Relaxed structures from a DFT study of a vacancy of Se in free-standing monolayer GeSe (puckered)

They can include metastable forms and reference structures, such as a clean host or a free molecule. Learned potentials proposed many of the starting structures, and made any amorphous part.

A slab (Ge50Se49, charge +1, net moment 1 μB), relaxed in r2SCAN+rVV10:
99
Lattice="18.8253 0 0 0 23.1651 0 0 0 19" pbc="T T F"
Se 1.869 2.98 7.98
Ge 3.779 22.99 7.979
Ge 3.784 4.671 8.102
Ge 18.814 4.694 8.057
Se 1.888 21.234 8.139
Se 5.609 2.879 8.198
Ge 7.508 4.602 8.17
Ge 11.231 4.632 8.247
Ge 15.042 4.588 8.25
Ge 18.787 18.406 8.241
Ge 0.227 23.084 8.211
Ge 7.523 23.103 8.168
Ge 15.109 0.142 8.347
Se 9.381 2.869 8.336
Se 13.137 2.898 8.331
Se 16.995 2.856 8.258
Se 1.894 7.564 8.328
Ge 11.32 9.153 8.349
Ge 15.05 9.189 8.328
Ge 3.789 9.292 8.259
Ge 7.532 9.255 8.306
Ge 18.801 9.258 8.289
Ge 3.778 13.846 8.309
Ge 7.588 13.836 8.346
Ge 18.808 13.837 8.325
Ge 3.777 18.427 8.255
Ge 7.552 18.495 8.303
Ge 11.335 18.547 8.346
Ge 15.1 18.493 8.318
Se 5.661 21.332 8.305
Ge 11.31 23.153 8.255
Se 13.214 7.374 8.442
Se 5.648 7.534 8.385
Se 9.402 7.482 8.404
Se 16.936 7.486 8.432
Se 1.881 12.118 8.447
Ge 11.314 13.828 8.365
Ge 15.032 13.828 8.368
Se 1.873 16.718 8.419
Se 9.431 21.406 8.389
Se 5.686 12.134 8.456
Se 9.456 12.079 8.519
Se 13.165 12.087 8.533
Se 16.92 12.108 8.48
Se 5.678 16.734 8.454
Se 16.911 16.693 8.468
Se 9.461 16.813 8.505
Se 13.208 16.812 8.521
Se 13.275 21.51 8.478
Se 17.067 21.649 8.604
Ge 1.281 1.658 10.011
Se 3.527 0.561 10.392
Se 0.093 5.139 10.549
Se 7.393 0.577 10.607
Ge 5.459 2.303 10.634
Se 3.73 5.119 10.575
Se 7.471 5.124 10.645
Se 11.232 0.598 10.701
Ge 16.775 2.701 10.725
Se 11.247 5.157 10.734
Se 3.776 9.806 10.733
Se 0.012 19.055 10.688
Se 3.736 19.108 10.696
Se 7.515 19.147 10.746
Ge 1.858 20.816 10.668
Se 15.064 0.837 10.781
Ge 9.292 2.289 10.795
Ge 13.029 2.408 10.813
Se 15.157 4.987 10.772
Ge 1.92 6.906 10.758
Ge 5.597 6.852 10.822
Ge 9.327 6.879 10.85
Se 11.315 9.68 10.818
Se 15.065 9.746 10.787
Se 0.007 9.778 10.757
Se 7.527 9.771 10.779
Se 0.004 14.417 10.784
Se 3.776 14.428 10.765
Se 7.564 14.449 10.798
Se 15.052 14.423 10.824
Se 11.311 14.469 10.813
Se 11.332 19.196 10.79
Se 15.123 19.168 10.771
Ge 5.617 20.856 10.793
Ge 13.162 6.808 10.869
Ge 17.032 6.813 10.861
Ge 1.886 11.525 10.902
Ge 5.658 11.53 10.91
Ge 16.941 11.495 10.93
Ge 1.886 16.15 10.893
Ge 16.943 16.141 10.935
Ge 5.662 16.16 10.914
Ge 9.403 20.893 10.864
Ge 13.23 20.907 10.928
Ge 9.441 11.449 10.966
Ge 13.175 11.452 10.978
Ge 9.434 16.197 10.958
Ge 13.198 16.18 10.977
Ge 17.035 20.809 11.021

A slab (Ge50Se49, charge +1, net moment 1 μB), relaxed in r2SCAN+rVV10:
99
Lattice="18.8253 0 0 0 23.1651 0 0 0 19" pbc="T T F"
Se 1.97 21.443 7.613
Ge 3.864 23.053 7.885
Se 1.824 2.76 8.079
Ge 3.721 4.514 8.088
Ge 0.031 4.572 8.084
Se 5.629 2.825 8.219
Ge 7.518 4.573 8.166
Ge 11.289 4.578 8.233
Ge 7.533 9.193 8.204
Ge 18.813 9.233 8.236
Ge 3.791 9.256 8.183
Se 5.719 21.332 8.231
Ge 7.59 23.092 8.164
Se 9.412 2.846 8.331
Se 17.014 2.8 8.334
Ge 15.086 4.535 8.27
Se 9.419 7.433 8.337
Se 1.901 7.538 8.293
Se 5.639 7.476 8.307
Ge 11.331 9.124 8.269
Ge 15.07 9.17 8.268
Ge 3.775 13.867 8.258
Ge 7.563 13.872 8.264
Ge 11.301 13.862 8.316
Ge 15.046 13.852 8.335
Ge 18.816 13.864 8.305
Ge 3.66 18.607 8.29
Ge 7.524 18.565 8.316
Ge 11.378 23.149 8.328
Se 13.194 2.828 8.37
Se 13.231 7.362 8.404
Se 16.951 7.459 8.397
Se 1.881 12.136 8.393
Se 5.677 12.149 8.379
Se 9.433 12.115 8.435
Se 16.937 12.129 8.441
Ge 15.093 18.538 8.426
Ge 11.336 18.563 8.373
Se 9.489 21.401 8.424
Ge 15.259 0.096 8.53
Se 13.166 12.117 8.454
Se 1.845 16.822 8.492
Se 13.214 16.821 8.533
Se 5.592 16.885 8.455
Se 9.44 16.852 8.487
Ge 18.799 18.541 8.539
Se 16.948 16.788 8.561
Se 13.351 21.518 8.597
Se 17.24 21.553 8.831
Ge 0.744 22.322 9.429
Ge 1.372 1.592 10.235
Se 3.601 0.438 10.376
Se 3.729 5.085 10.542
Se 7.436 0.559 10.614
Se 0.108 5.144 10.555
Se 7.483 5.12 10.629
Ge 5.482 2.244 10.657
Se 11.273 5.148 10.71
Ge 1.945 6.895 10.729
Se 7.527 9.743 10.668
Se 11.307 9.701 10.726
Se 0.021 9.778 10.7
Se 3.789 9.8 10.652
Se 15.068 9.76 10.72
Se 3.788 14.424 10.719
Se 7.523 14.49 10.716
Se 3.613 19.321 10.708
Ge 5.604 20.976 10.736
Se 11.254 0.608 10.768
Ge 9.312 2.299 10.798
Ge 16.808 2.725 10.81
Se 15.177 5.001 10.785
Ge 5.586 6.832 10.753
Ge 13.178 6.815 10.838
Ge 17.055 6.827 10.836
Ge 9.346 6.874 10.794
Ge 1.903 11.518 10.841
Ge 5.671 11.515 10.828
Se 0.024 14.421 10.779
Se 15.045 14.395 10.801
Se 11.281 14.453 10.773
Se 7.468 19.188 10.762
Se 11.309 19.167 10.831
Se 15.11 0.844 10.932
Ge 13.059 2.41 10.863
Ge 9.418 11.449 10.871
Ge 13.174 11.469 10.894
Ge 16.953 11.494 10.884
Ge 1.911 16.142 10.938
Ge 5.631 16.199 10.893
Ge 9.411 16.208 10.922
Se 15.062 19.107 10.902
Ge 9.396 20.886 10.897
Ge 16.933 16.103 10.999
Ge 13.177 16.151 10.972
Ge 13.198 20.877 11.033
Se 18.789 18.973 11.059
Ge 16.943 20.751 11.225
Ge 1.674 20.754 11.387

A slab (Ge50Se49, charge +1, net moment 1 μB), relaxed in r2SCAN+rVV10:
99
Lattice="18.8253 0 0 0 23.1651 0 0 0 19" pbc="T T F"
Se 16.991 2.848 8.018
Ge 18.822 4.639 8.037
Ge 11.329 4.57 8.144
Ge 15.072 4.572 8.055
Ge 15.034 9.277 8.137
Se 13.217 2.826 8.233
Ge 3.781 4.575 8.216
Ge 7.597 4.613 8.21
Se 16.925 7.552 8.231
Ge 7.511 9.147 8.225
Ge 0.015 9.246 8.169
Ge 3.772 9.181 8.199
Ge 11.307 9.228 8.18
Ge 7.505 13.834 8.244
Ge 0.01 13.854 8.225
Ge 11.233 13.853 8.234
Ge 15.043 13.866 8.208
Ge 11.307 23.102 8.238
Ge 15.061 23.054 8.151
Ge 7.516 -0.002 8.292
Se 1.834 2.849 8.276
Se 5.686 2.882 8.329
Se 9.445 2.854 8.345
Se 5.614 7.372 8.328
Se 1.885 7.472 8.314
Se 9.428 7.468 8.291
Se 13.19 7.5 8.278
Se 16.938 12.132 8.324
Se 13.136 12.151 8.329
Ge 3.78 13.837 8.253
Ge 0.014 18.454 8.267
Ge 3.71 18.536 8.311
Ge 11.258 18.515 8.269
Ge 15.04 18.474 8.293
Ge 7.474 18.566 8.304
Se 16.964 21.346 8.31
Ge 3.719 0.193 8.418
Se 1.893 12.114 8.352
Se 5.649 12.092 8.39
Se 9.367 12.081 8.378
Se 1.891 16.737 8.431
Se 5.599 16.83 8.433
Se 9.349 16.828 8.422
Se 13.134 16.753 8.353
Se 16.943 16.751 8.388
Se 9.39 21.412 8.43
Se 13.182 21.361 8.408
Se 5.534 21.541 8.514
Se 1.708 21.743 8.58
Ge 18.514 22.737 9.661
Ge 17.394 1.957 10.299
Se 15.115 5.12 10.516
Se 18.739 5.195 10.511
Se 15.258 0.611 10.568
Se 11.356 5.16 10.601
Se 11.301 9.772 10.647
Se 15.043 9.821 10.606
Se 18.812 9.785 10.634
Se 7.588 0.618 10.737
Se 11.405 0.592 10.676
Ge 13.306 2.34 10.7
Ge 2.077 2.775 10.748
Se 3.673 5.037 10.73
Se 7.58 5.205 10.681
Ge 13.249 6.866 10.727
Ge 16.895 6.94 10.674
Se 7.509 9.691 10.692
Se 3.757 9.754 10.654
Se 3.768 14.4 10.717
Se 7.498 14.445 10.698
Se 11.25 14.437 10.69
Se 15.035 14.42 10.673
Se 18.817 14.393 10.694
Se 18.821 19.034 10.74
Se 11.275 19.084 10.738
Se 3.761 0.887 10.849
Ge 9.517 2.315 10.82
Ge 5.81 2.445 10.823
Ge 1.803 6.874 10.76
Ge 5.676 6.868 10.769
Ge 9.503 6.925 10.753
Ge 1.879 11.502 10.801
Ge 5.644 11.463 10.836
Ge 9.391 11.458 10.823
Ge 13.162 11.54 10.782
Ge 16.933 11.534 10.775
Ge 16.932 16.126 10.843
Ge 13.151 16.162 10.807
Se 15.022 18.985 10.758
Se 3.701 19.144 10.767
Se 7.474 19.153 10.767
Ge 16.96 20.731 10.815
Ge 1.879 16.113 10.88
Ge 5.618 16.164 10.878
Ge 9.374 16.174 10.866
Ge 9.403 20.841 10.89
Ge 13.182 20.773 10.875
Ge 5.586 20.871 10.949
Ge 1.778 20.84 10.982

A slab (Ge50Se49, charge +2), relaxed in HSE06:
99
Lattice="18.9911 0 0 0 23.0254 0 0 0 19" pbc="T T F"
Se 17.132 21.289 7.857
Ge 15.134 0.001 7.961
Se 17.148 2.865 8.042
Ge 15.196 4.589 8.077
Ge 0.002 4.677 8.122
Ge 15.16 9.212 8.146
Ge 0.06 18.251 8.101
Ge 11.316 0.042 8.155
Se 13.322 2.828 8.187
Ge 7.618 4.614 8.244
Ge 11.398 4.577 8.157
Se 17.074 7.497 8.242
Ge 3.806 9.144 8.232
Ge 7.587 9.092 8.246
Ge 11.403 9.148 8.182
Ge 0.011 9.202 8.191
Ge 0.008 13.734 8.187
Ge 15.168 13.74 8.156
Ge 7.601 13.766 8.249
Ge 11.352 13.769 8.21
Ge 15.237 18.433 8.183
Se 13.259 21.324 8.193
Ge 7.51 0.085 8.318
Se 9.491 2.854 8.324
Ge 3.795 4.608 8.293
Se 1.904 7.43 8.343
Se 9.503 7.386 8.292
Se 13.305 7.419 8.275
Se 1.924 12.024 8.343
Se 13.24 12.039 8.31
Se 17.081 12.014 8.293
Ge 3.835 13.75 8.256
Se 1.942 16.557 8.336
Se 17.081 16.644 8.314
Ge 3.761 18.394 8.254
Ge 7.554 18.513 8.296
Ge 11.387 18.525 8.263
Se 1.842 2.883 8.373
Se 5.684 2.873 8.372
Se 5.668 7.33 8.352
Se 5.732 12.018 8.41
Se 9.478 12.016 8.4
Se 5.676 16.736 8.429
Se 9.477 16.815 8.431
Se 13.314 16.789 8.399
Se 9.418 21.348 8.369
Ge 3.689 0.308 8.566
Se 5.507 21.491 8.552
Se 1.627 21.645 8.818
Ge 18.48 22.702 9.387
Ge 17.415 1.989 10.334
Ge 17.275 20.612 10.295
Se 15.353 0.531 10.437
Se 15.241 5.078 10.544
Se 11.476 0.587 10.622
Ge 13.401 2.317 10.641
Se 11.456 5.097 10.625
Se 18.891 5.199 10.593
Se 15.166 9.744 10.62
Se 15.168 14.306 10.623
Se 18.965 18.862 10.597
Se 7.643 5.17 10.721
Ge 13.354 6.823 10.733
Ge 17.017 6.936 10.696
Se 7.594 9.622 10.72
Se 3.799 9.707 10.69
Se 11.403 9.677 10.655
Se 18.975 9.725 10.659
Se 3.81 14.321 10.725
Se 18.971 14.291 10.658
Se 7.61 14.401 10.702
Se 11.393 14.407 10.668
Se 3.735 18.994 10.736
Se 11.452 19.153 10.711
Se 15.325 19.227 10.65
Ge 13.28 20.953 10.68
Se 7.628 0.643 10.776
Ge 9.572 2.334 10.799
Se 3.71 5.061 10.813
Ge 1.805 6.896 10.804
Ge 5.765 6.883 10.802
Ge 9.594 6.881 10.761
Ge 1.894 11.45 10.805
Ge 9.499 11.378 10.849
Ge 13.271 11.459 10.774
Ge 17.069 11.467 10.762
Ge 1.891 16.008 10.807
Ge 17.073 16.007 10.791
Ge 13.313 16.076 10.836
Se 7.549 19.101 10.758
Ge 9.471 20.839 10.84
Ge 5.846 2.496 10.876
Ge 2.108 2.866 10.857
Ge 5.715 11.406 10.86
Ge 5.691 16.088 10.883
Ge 9.494 16.144 10.869
Se 3.784 0.95 10.986
Ge 5.624 20.778 10.968
Ge 1.822 20.571 11.143

A slab (Ge50Se49), relaxed in HSE06:
99
Lattice="18.9911 0 0 0 23.0254 0 0 0 19" pbc="T T F"
Se 2.081 21.203 7.501
Ge 3.824 22.932 7.997
Se 1.763 2.783 8.064
Ge 18.975 4.612 8.133
Ge 3.738 4.486 8.272
Ge 3.678 18.457 8.298
Se 5.656 2.807 8.417
Ge 7.607 4.527 8.437
Ge 3.836 9.199 8.433
Se 5.753 21.262 8.418
Ge 7.637 23.007 8.403
Ge 11.464 4.494 8.501
Ge 15.237 4.53 8.486
Se 5.694 7.398 8.531
Se 1.905 7.51 8.506
Ge 7.622 9.1 8.464
Ge 11.389 9.099 8.521
Ge 15.157 9.205 8.515
Ge 18.984 9.25 8.455
Ge 3.834 13.809 8.503
Ge 7.615 13.815 8.533
Ge 18.979 13.809 8.539
Ge 11.511 0.011 8.577
Se 9.526 2.793 8.559
Se 13.397 2.76 8.629
Se 17.206 2.837 8.558
Se 9.505 7.338 8.609
Se 13.312 7.397 8.632
Se 17.079 7.51 8.55
Se 1.91 12.085 8.597
Se 5.737 12.064 8.615
Se 17.068 12.067 8.648
Ge 11.372 13.796 8.585
Ge 15.148 13.783 8.576
Se 1.866 16.623 8.614
Ge 15.194 18.404 8.629
Ge 7.567 18.475 8.555
Ge 11.407 18.477 8.622
Se 9.563 21.319 8.636
Ge 15.471 0.01 8.659
Se 13.25 12.04 8.682
Se 9.491 12.056 8.68
Se 17.05 16.625 8.716
Se 5.677 16.754 8.672
Se 9.505 16.763 8.739
Ge 18.957 18.355 8.7
Se 13.466 21.35 8.748
Se 13.283 16.708 8.757
Se 17.404 21.216 8.811
Ge 0.789 21.876 9.367
Ge 1.03 1.305 9.904
Se 3.352 0.466 10.516
Se 0.056 5.102 10.625
Se 3.735 5.026 10.728
Se 3.596 19.208 10.708
Ge 5.403 2.202 10.833
Se 7.46 0.576 10.85
Se 7.546 5.021 10.9
Se 15.271 5.096 10.929
Ge 1.931 6.832 10.92
Se 3.814 9.733 10.893
Se 7.587 9.658 10.917
Se 0.02 9.755 10.918
Ge 5.554 20.875 10.889
Se 11.456 0.588 11.019
Ge 9.454 2.266 11.021
Ge 17.673 2.447 10.972
Se 11.423 5.05 10.957
Ge 5.633 6.749 10.965
Ge 17.175 6.836 10.969
Se 11.377 9.665 10.974
Se 15.193 9.723 10.976
Ge 1.926 11.486 11.04
Se 0.019 14.343 11.003
Se 3.834 14.333 10.955
Se 15.154 14.3 11.037
Se 7.586 14.405 10.985
Se 11.362 14.366 11.041
Se 7.492 19.139 10.985
Se 15.53 0.669 11.051
Ge 13.481 2.265 11.104
Ge 9.476 6.753 11.057
Ge 13.324 6.803 11.077
Ge 5.722 11.44 11.054
Ge 9.473 11.393 11.11
Ge 13.265 11.426 11.122
Ge 17.095 11.47 11.09
Ge 1.937 16.081 11.071
Ge 5.681 16.13 11.104
Se 15.198 18.978 11.09
Se 11.396 19.102 11.062
Ge 9.455 20.826 11.101
Ge 17.067 16.028 11.164
Ge 9.479 16.129 11.168
Ge 13.277 16.066 11.194
Se 18.946 18.74 11.207
Ge 17.151 20.58 11.249
Ge 13.34 20.792 11.191
Ge 1.648 20.621 11.499

A slab (Ge50Se49, charge -1, net moment 1 μB), relaxed in r2SCAN+rVV10:
99
Lattice="18.8253 0 0 0 23.1651 0 0 0 19" pbc="T T F"
Ge 15.055 22.835 7.962
Se 16.991 2.767 8.145
Ge 15.121 4.522 8.098
Ge 11.329 4.586 8.143
Se 16.877 21.13 8.074
Ge 11.254 23.03 8.128
Se 13.202 2.835 8.198
Ge 0.071 4.47 8.216
Ge 7.527 4.63 8.233
Ge 0.006 9.221 8.241
Ge 11.33 9.249 8.215
Ge 15.087 9.234 8.2
Ge 0.002 13.903 8.248
Ge 15.078 13.941 8.217
Ge 11.256 18.414 8.209
Ge 7.495 18.453 8.246
Ge 7.492 23.096 8.23
Se 9.416 2.898 8.295
Ge 3.706 4.52 8.306
Se 9.44 7.526 8.346
Se 13.208 7.509 8.33
Ge 3.742 9.225 8.273
Ge 7.529 9.242 8.254
Ge 3.753 13.859 8.283
Ge 7.492 13.865 8.279
Ge 11.293 13.948 8.273
Se 13.161 16.764 8.321
Se 16.991 16.933 8.329
Ge 3.726 18.545 8.304
Ge 0.07 18.617 8.273
Ge 15.117 18.719 8.258
Se 13.056 21.24 8.253
Ge 3.755 0.056 8.373
Se 5.668 2.889 8.417
Se 1.873 7.488 8.4
Se 5.639 7.509 8.381
Se 16.955 7.497 8.351
Se 1.863 12.147 8.397
Se 5.622 12.109 8.405
Se 9.406 12.172 8.369
Se 13.193 12.218 8.35
Se 16.946 12.181 8.366
Se 9.342 16.689 8.366
Se 1.893 16.785 8.42
Se 5.582 16.775 8.391
Se 5.593 21.398 8.418
Se 9.348 21.351 8.353
Se 1.888 2.741 8.586
Se 1.614 21.86 8.582
Ge 0.287 0.136 10.269
Se 15.075 0.379 10.412
Ge 17.149 1.801 10.431
Ge 17.032 21.037 10.523
Se 11.33 0.539 10.559
Ge 13.276 2.189 10.63
Se 11.348 5.146 10.605
Se 15.104 5.071 10.563
Se 15.062 9.844 10.646
Se 7.59 0.574 10.671
Ge 9.479 2.282 10.742
Se 18.793 5.103 10.652
Se 3.769 5.184 10.729
Se 7.571 5.223 10.686
Se 3.739 9.805 10.725
Se 7.548 9.808 10.705
Se 18.8 9.824 10.69
Se 11.329 9.856 10.661
Se 3.74 14.438 10.736
Se 7.475 14.436 10.731
Se 11.287 14.464 10.727
Se 18.797 14.508 10.689
Se 15.084 14.552 10.655
Se 7.502 19.036 10.696
Se 11.239 19.007 10.669
Se 3.718 19.146 10.739
Se 15.055 19.136 10.724
Se 18.822 19.197 10.72
Ge 13.125 20.762 10.742
Se 3.914 0.568 10.831
Ge 13.257 6.827 10.763
Ge 16.937 6.827 10.788
Ge 1.835 6.851 10.844
Ge 5.649 6.925 10.833
Ge 9.486 6.91 10.789
Ge 1.856 11.543 10.845
Ge 9.429 11.568 10.808
Ge 13.203 11.593 10.79
Ge 16.933 11.571 10.81
Ge 5.606 16.181 10.846
Ge 9.381 16.165 10.826
Ge 13.174 16.273 10.754
Ge 16.943 16.297 10.771
Ge 9.389 20.747 10.809
Ge 5.743 2.323 10.88
Ge 5.642 11.522 10.852
Ge 1.875 16.2 10.854
Ge 5.639 20.797 10.859
Ge 1.787 20.959 10.933
Ge 1.861 2.007 11.038

A slab (Ge50Se49, charge -1, net moment 1 μB), relaxed in r2SCAN+rVV10:
99
Lattice="18.8253 0 0 0 23.1651 0 0 0 19" pbc="T T F"
Ge 0.013 4.498 8.074
Ge 3.725 4.526 8.126
Ge 15.093 4.538 8.093
Ge 7.53 4.594 8.125
Ge 11.3 4.588 8.11
Ge 7.509 9.247 8.149
Ge 11.318 9.25 8.146
Ge 15.076 9.238 8.143
Se 16.957 2.786 8.194
Se 13.173 2.854 8.241
Ge 0.002 9.241 8.153
Ge 3.752 9.238 8.152
Ge -0.001 13.925 8.235
Ge 3.75 13.915 8.218
Ge 7.516 13.892 8.192
Ge 11.304 13.896 8.189
Ge 15.075 13.92 8.21
Ge 7.529 18.474 8.218
Ge 11.284 18.476 8.219
Ge 15.069 23.019 8.188
Ge 3.76 23.081 8.233
Ge 7.506 23.066 8.203
Ge 11.308 23.055 8.193
Se 1.87 2.766 8.273
Se 5.657 2.859 8.27
Se 9.413 2.869 8.267
Se 1.876 7.51 8.277
Se 5.63 7.505 8.28
Se 9.415 7.537 8.257
Se 13.195 7.508 8.27
Se 16.953 7.508 8.27
Se 1.872 12.18 8.328
Se 5.62 12.168 8.309
Se 9.412 12.152 8.282
Se 13.205 12.175 8.302
Se 16.951 12.182 8.326
Se 9.406 16.728 8.321
Se 5.624 16.784 8.321
Se 13.195 16.795 8.321
Ge 0.009 18.613 8.344
Ge 3.741 18.584 8.344
Se 1.86 16.839 8.429
Se 16.969 16.858 8.422
Ge 15.082 18.601 8.355
Se 5.642 21.334 8.388
Se 13.158 21.309 8.377
Se 9.403 21.364 8.365
Se 17.043 21.492 8.481
Se 1.733 21.6 8.491
Ge 18.812 22.944 10.063
Ge 17.203 1.871 10.506
Se 15.093 5.124 10.542
Se 18.822 5.121 10.519
Se 7.534 0.584 10.631
Se 11.303 0.579 10.618
Se 15.029 0.561 10.601
Ge 1.64 1.855 10.592
Se 3.738 5.135 10.567
Se 7.535 5.205 10.575
Se 11.302 5.196 10.562
Se 3.755 9.819 10.605
Se 7.524 9.825 10.599
Se 11.306 9.829 10.596
Se 15.069 9.819 10.595
Se 18.823 9.823 10.607
Se 7.511 14.44 10.64
Se 11.307 14.44 10.638
Se 3.823 0.576 10.663
Ge 5.667 2.333 10.737
Ge 9.422 2.295 10.728
Ge 13.187 2.317 10.705
Ge 1.854 6.855 10.713
Ge 5.611 6.884 10.724
Ge 9.422 6.932 10.703
Ge 13.224 6.874 10.712
Ge 16.966 6.852 10.706
Ge 9.414 11.56 10.724
Ge 13.194 11.554 10.743
Se 3.761 14.473 10.673
Se 15.063 14.486 10.665
Se 18.822 14.464 10.692
Se 7.547 19.024 10.678
Se 11.26 19.024 10.682
Ge 1.876 11.55 10.765
Ge 5.635 11.551 10.75
Ge 16.944 11.55 10.762
Ge 5.639 16.219 10.773
Ge 9.409 16.152 10.771
Ge 13.177 16.223 10.768
Ge 16.943 16.209 10.847
Se 15.019 19.043 10.794
Se 3.782 19.06 10.773
Se 0.002 19.151 10.817
Ge 13.161 20.741 10.845
Ge 9.403 20.755 10.817
Ge 1.883 16.201 10.854
Ge 5.643 20.741 10.85
Ge 17.045 20.941 10.919
Ge 1.736 20.987 10.926

A slab (Ge50Se49, charge -1, net moment 1 μB), relaxed in r2SCAN+rVV10:
99
Lattice="18.8253 0 0 0 23.1651 0 0 0 19" pbc="T T F"
Ge 0.031 4.496 8.092
Ge 15.101 4.541 8.096
Ge 7.54 4.599 8.15
Ge 11.308 4.588 8.121
Ge 11.326 9.239 8.145
Ge 15.089 9.222 8.14
Se 16.968 2.791 8.178
Se 13.183 2.854 8.242
Ge 3.737 4.527 8.158
Ge 0.014 9.227 8.156
Ge 3.762 9.227 8.16
Ge 7.516 9.235 8.153
Ge 0.006 13.912 8.206
Ge 3.757 13.91 8.196
Ge 7.524 13.883 8.166
Ge 11.312 13.871 8.153
Ge 15.085 13.896 8.172
Ge 7.535 18.461 8.178
Ge 11.288 18.471 8.184
Ge 15.077 23.006 8.168
Ge 3.771 23.105 8.241
Ge 7.502 23.067 8.201
Ge 11.305 23.059 8.181
Se 1.886 2.762 8.31
Se 5.67 2.864 8.295
Se 9.42 2.87 8.281
Se 1.888 7.499 8.294
Se 5.638 7.493 8.299
Se 9.423 7.527 8.268
Se 13.204 7.499 8.274
Se 16.968 7.493 8.28
Se 9.419 12.134 8.259
Se 1.88 12.171 8.313
Se 5.626 12.162 8.294
Se 13.215 12.151 8.275
Se 16.96 12.163 8.303
Se 9.419 16.719 8.281
Se 5.634 16.767 8.275
Se 13.203 16.792 8.287
Ge 0.022 18.615 8.316
Ge 3.749 18.576 8.312
Ge 15.086 18.596 8.317
Se 13.154 21.308 8.35
Se 9.401 21.366 8.345
Se 1.863 16.831 8.396
Se 16.976 16.863 8.385
Se 5.635 21.338 8.38
Se 17.023 21.445 8.472
Se 1.708 21.665 8.464
Ge 18.775 22.949 10.04
Ge 17.209 1.876 10.492
Se 0.007 5.113 10.539
Se 15.103 5.116 10.549
Se 15.043 0.547 10.581
Se 7.545 0.573 10.635
Se 11.312 0.566 10.611
Ge 1.665 1.839 10.622
Se 3.75 5.134 10.599
Se 7.549 5.205 10.602
Se 11.314 5.192 10.574
Se 0.007 9.824 10.606
Se 3.763 9.825 10.607
Se 7.532 9.829 10.598
Se 11.316 9.83 10.592
Se 15.079 9.815 10.589
Se 7.518 14.442 10.61
Se 11.314 14.425 10.599
Se 3.767 14.48 10.648
Se 15.071 14.476 10.624
Se 7.552 19.004 10.64
Se 11.263 19.017 10.649
Se 3.842 0.569 10.682
Ge 9.433 2.282 10.738
Ge 13.2 2.301 10.701
Ge 16.974 6.844 10.718
Ge 1.861 6.852 10.733
Ge 5.623 6.886 10.747
Ge 9.438 6.931 10.717
Ge 13.237 6.87 10.718
Ge 5.644 11.558 10.739
Ge 9.424 11.563 10.707
Ge 13.206 11.553 10.723
Ge 16.952 11.55 10.745
Se -0.002 14.463 10.659
Ge 9.418 16.145 10.732
Ge 5.642 16.232 10.732
Ge 13.179 16.203 10.731
Se 3.776 19.039 10.732
Ge 5.687 2.329 10.758
Ge 1.883 11.555 10.754
Ge 1.887 16.206 10.822
Ge 16.947 16.203 10.809
Se 15.005 19.028 10.767
Se 18.822 19.151 10.79
Ge 5.63 20.705 10.836
Ge 9.396 20.741 10.793
Ge 13.147 20.742 10.815
Ge 16.978 20.872 10.899
Ge 1.663 21.055 10.908

A slab (Ge50Se49, charge -1, net moment 1 μB), relaxed in HSE06:
99
Lattice="18.9911 0 0 0 23.0254 0 0 0 19" pbc="T T F"
Se 17.115 2.791 8.116
Ge 0.043 4.485 8.084
Ge 15.226 4.532 8.077
Ge 11.408 4.557 8.111
Ge 11.42 9.193 8.143
Ge 15.217 9.177 8.135
Se 13.304 2.826 8.21
Ge 3.773 4.514 8.17
Ge 7.605 4.573 8.15
Se 17.116 7.449 8.248
Se 9.505 7.474 8.245
Se 13.316 7.45 8.245
Ge 0.013 9.186 8.153
Ge 3.797 9.186 8.162
Ge 7.587 9.19 8.154
Se 9.499 12.045 8.236
Ge 0.002 13.83 8.217
Ge 3.789 13.831 8.214
Ge 7.587 13.801 8.182
Ge 11.406 13.785 8.16
Ge 15.212 13.81 8.176
Ge 7.597 18.329 8.186
Ge 11.38 18.345 8.195
Ge 15.227 22.817 8.157
Ge 7.548 22.921 8.217
Ge 11.398 22.907 8.181
Se 1.913 2.748 8.326
Se 5.715 2.839 8.289
Se 9.501 2.839 8.258
Se 5.689 7.447 8.274
Se 1.905 7.456 8.267
Se 1.894 12.089 8.297
Se 5.672 12.077 8.279
Se 13.328 12.064 8.253
Se 17.105 12.077 8.283
Se 5.69 16.621 8.259
Se 9.496 16.589 8.274
Se 13.304 16.66 8.279
Ge 3.793 18.427 8.328
Ge 0.02 18.483 8.329
Ge 15.204 18.471 8.33
Se 13.263 21.145 8.337
Se 9.47 21.218 8.339
Ge 3.786 22.985 8.274
Se 1.877 16.688 8.384
Se 17.118 16.74 8.368
Se 5.657 21.197 8.393
Se 17.148 21.217 8.489
Se 1.683 21.557 8.471
Ge 18.927 22.784 9.995
Ge 17.37 1.866 10.42
Se 0.003 5.089 10.53
Se 15.234 5.085 10.532
Se 15.198 0.529 10.557
Se 7.609 0.567 10.646
Se 11.419 0.553 10.606
Ge 1.691 1.827 10.639
Se 3.79 5.123 10.606
Se 11.418 5.146 10.563
Se 7.617 5.168 10.6
Se 15.207 9.743 10.586
Se 0.003 9.755 10.607
Se 3.794 9.755 10.612
Se 7.6 9.759 10.601
Se 11.413 9.759 10.592
Se 7.582 14.327 10.629
Se 11.404 14.302 10.612
Se 15.196 14.366 10.631
Se 7.618 18.857 10.648
Se 3.874 0.569 10.716
Ge 9.52 2.274 10.716
Ge 13.332 2.284 10.667
Ge 1.873 6.832 10.708
Ge 13.351 6.834 10.687
Ge 17.12 6.818 10.687
Ge 5.682 6.868 10.723
Ge 9.526 6.89 10.693
Ge 1.896 11.489 10.738
Ge 5.695 11.491 10.724
Ge 9.507 11.5 10.686
Ge 13.318 11.483 10.702
Ge 17.095 11.482 10.726
Se 3.799 14.371 10.67
Se 18.979 14.351 10.674
Ge 9.494 16.028 10.729
Ge 5.683 16.137 10.725
Ge 13.282 16.089 10.723
Se 11.35 18.879 10.662
Ge 5.74 2.329 10.755
Ge 1.9 16.097 10.814
Ge 17.087 16.093 10.795
Se 3.825 18.845 10.751
Se 15.106 18.858 10.79
Se 18.976 18.988 10.809
Ge 5.662 20.537 10.844
Ge 9.467 20.605 10.785
Ge 13.249 20.602 10.803
Ge 17.084 20.669 10.918
Ge 1.611 20.938 10.923
